Relaxed structures: Cmcm ScSi(111) on R-3m PtCoO2(01-12)

2 cells of ScSi(111) on 3 of PtCoO2(01-12), with [11-2] along [01-1-1]; the film is strained by −1.4% and −4.9% in the plane and +1.0% along its normal. The learned potential PET-MAD placed the film on the substrate, for up to three pairs of terminations. DFT then relaxed up to 6 Å on each side of the interface, with the rest of the substrate held and the rest of the film rigid, and the same atoms of each slab alone.

The interface (15 Co, 30 O, 15 Pt, 20 Sc and 20 Si atoms), relaxed in r2SCAN+rVV10:
100
Lattice="0 6.1582 0 -8.4461 0 0 0 0 38.4" pbc="T T F"
O -7.036 2.413 7.56
O -4.221 2.413 7.56
O -1.406 2.413 7.56
Pt -7.037 0.534 8.115
Pt -4.222 0.534 8.115
Pt -1.406 0.534 8.115
Co -8.443 3.49 8.071
Co -5.628 3.49 8.071
Co -2.812 3.49 8.071
O -7.036 4.723 8.527
O -4.221 4.723 8.527
O -1.405 4.723 8.527
O -5.63 3.092 9.875
O -2.815 3.092 9.875
O 0.001 3.092 9.875
Pt -5.632 1.155 10.419
Pt -2.816 1.155 10.419
Pt -0.001 1.155 10.419
Co -7.038 4.237 10.375
Co -4.223 4.237 10.375
Co -1.407 4.237 10.375
O -5.63 5.376 10.913
O -2.815 5.376 10.913
O 0 5.376 10.913
O -7.037 3.728 12.203
O -4.222 3.728 12.203
O -1.407 3.728 12.203
Pt -7.038 1.792 12.725
Pt -4.223 1.792 12.725
Pt -1.408 1.792 12.725
Co -5.631 4.871 12.725
Co -2.815 4.871 12.725
Co 0 4.871 12.725
O -7.039 6.023 13.238
O -4.22 6.021 13.249
O -1.411 6.02 13.255
O -5.629 4.383 14.542
O -0.005 4.377 14.543
O -2.816 4.368 14.55
Pt -5.622 2.448 15.033
Pt -2.818 2.43 15.047
Pt -0.012 2.439 15.033
Co -7.044 5.534 15.059
Co -4.221 5.529 15.079
Co -1.407 5.524 15.086
O -5.629 0.52 15.544
O -2.809 0.51 15.606
O -0.013 0.519 15.552
O -7.05 5.029 16.875
O -4.232 5.04 16.919
O -1.393 5.023 16.946
Pt -7.052 3.111 17.387
Pt -4.294 3.11 17.389
Pt -1.358 3.058 17.404
Co -5.638 6.151 17.446
Co -8.44 0.006 17.485
Co -2.812 0.011 17.498
O -4.251 1.158 17.819
O -7.038 1.16 17.869
O -1.385 1.142 17.976
Si -2.852 3.379 19.3
Si -7.027 0.278 19.418
Sc -0.311 4.422 19.502
Sc -4.559 1.36 19.748
Sc -1.163 1.351 20.004
Sc -5.397 4.404 20.005
Si -2.889 5.495 20.233
Si -7.128 2.456 20.408
Si -1.223 5.307 21.977
Sc -7.236 0.243 22.149
Si -5.475 2.254 22.084
Sc -3.006 3.313 22.087
Sc -3.795 0.212 22.762
Sc -8.038 3.314 22.806
Si -1.358 1.33 22.91
Si -5.58 4.429 22.921
Si -8.125 1.095 24.628
Si -3.902 4.174 24.628
Sc -5.661 2.189 24.782
Sc -1.438 5.268 24.782
Sc -2.287 2.169 25.398
Sc -6.51 5.248 25.398
Si -4.05 0.185 25.551
Si -8.273 3.264 25.551
Si -6.595 3.005 27.227
Si -2.372 6.084 27.227
Sc -8.371 1.028 27.399
Sc -4.148 4.107 27.399
Sc -4.962 1.015 28.022
Sc -0.739 4.094 28.022
Si -2.493 2.096 28.139
Si -6.716 5.175 28.139
Si -0.868 1.904 29.946
Si -5.091 4.983 29.946
Sc -6.826 2.926 29.965
Sc -2.603 6.005 29.965
Sc -3.381 2.943 30.551
Sc -7.604 6.022 30.551
Si -5.1 0.973 30.878
Si -0.877 4.052 30.878

The strained slab of Cmcm ScSi(111) alone (20 Sc and 20 Si atoms), relaxed in r2SCAN+rVV10:
40
Lattice="0 6.1582 0 -8.4461 0 0 0 0 25.6" pbc="T T F"
Si -7.119 0.361 6.982
Si -2.896 3.44 6.982
Sc -4.615 1.456 7.305
Sc -0.393 4.535 7.305
Sc -1.152 1.476 7.915
Si -7.104 2.508 7.904
Sc -5.375 4.555 7.915
Si -2.881 5.587 7.904
Si -5.472 2.29 9.735
Si -1.248 5.37 9.735
Sc -7.237 0.318 9.844
Sc -3.014 3.397 9.844
Sc -3.821 0.276 10.467
Sc -8.044 3.355 10.467
Si -1.383 1.392 10.64
Si -5.606 4.471 10.64
Si -8.142 1.149 12.339
Si -3.918 4.228 12.339
Sc -5.678 2.243 12.493
Sc -1.455 5.322 12.493
Sc -2.304 2.223 13.109
Sc -6.527 5.302 13.109
Si -4.066 0.238 13.262
Si -8.29 3.317 13.262
Si -6.612 3.059 14.938
Si -2.389 6.138 14.938
Sc -8.388 1.082 15.11
Sc -4.165 4.161 15.11
Sc -4.979 1.069 15.733
Sc -0.756 4.148 15.733
Si -2.51 2.15 15.85
Si -6.733 5.229 15.85
Si -0.885 1.958 17.657
Sc -6.843 2.98 17.675
Si -5.108 5.037 17.657
Sc -2.62 6.059 17.675
Sc -3.397 2.997 18.262
Sc -7.62 6.076 18.262
Si -5.117 1.027 18.589
Si -0.894 4.106 18.589
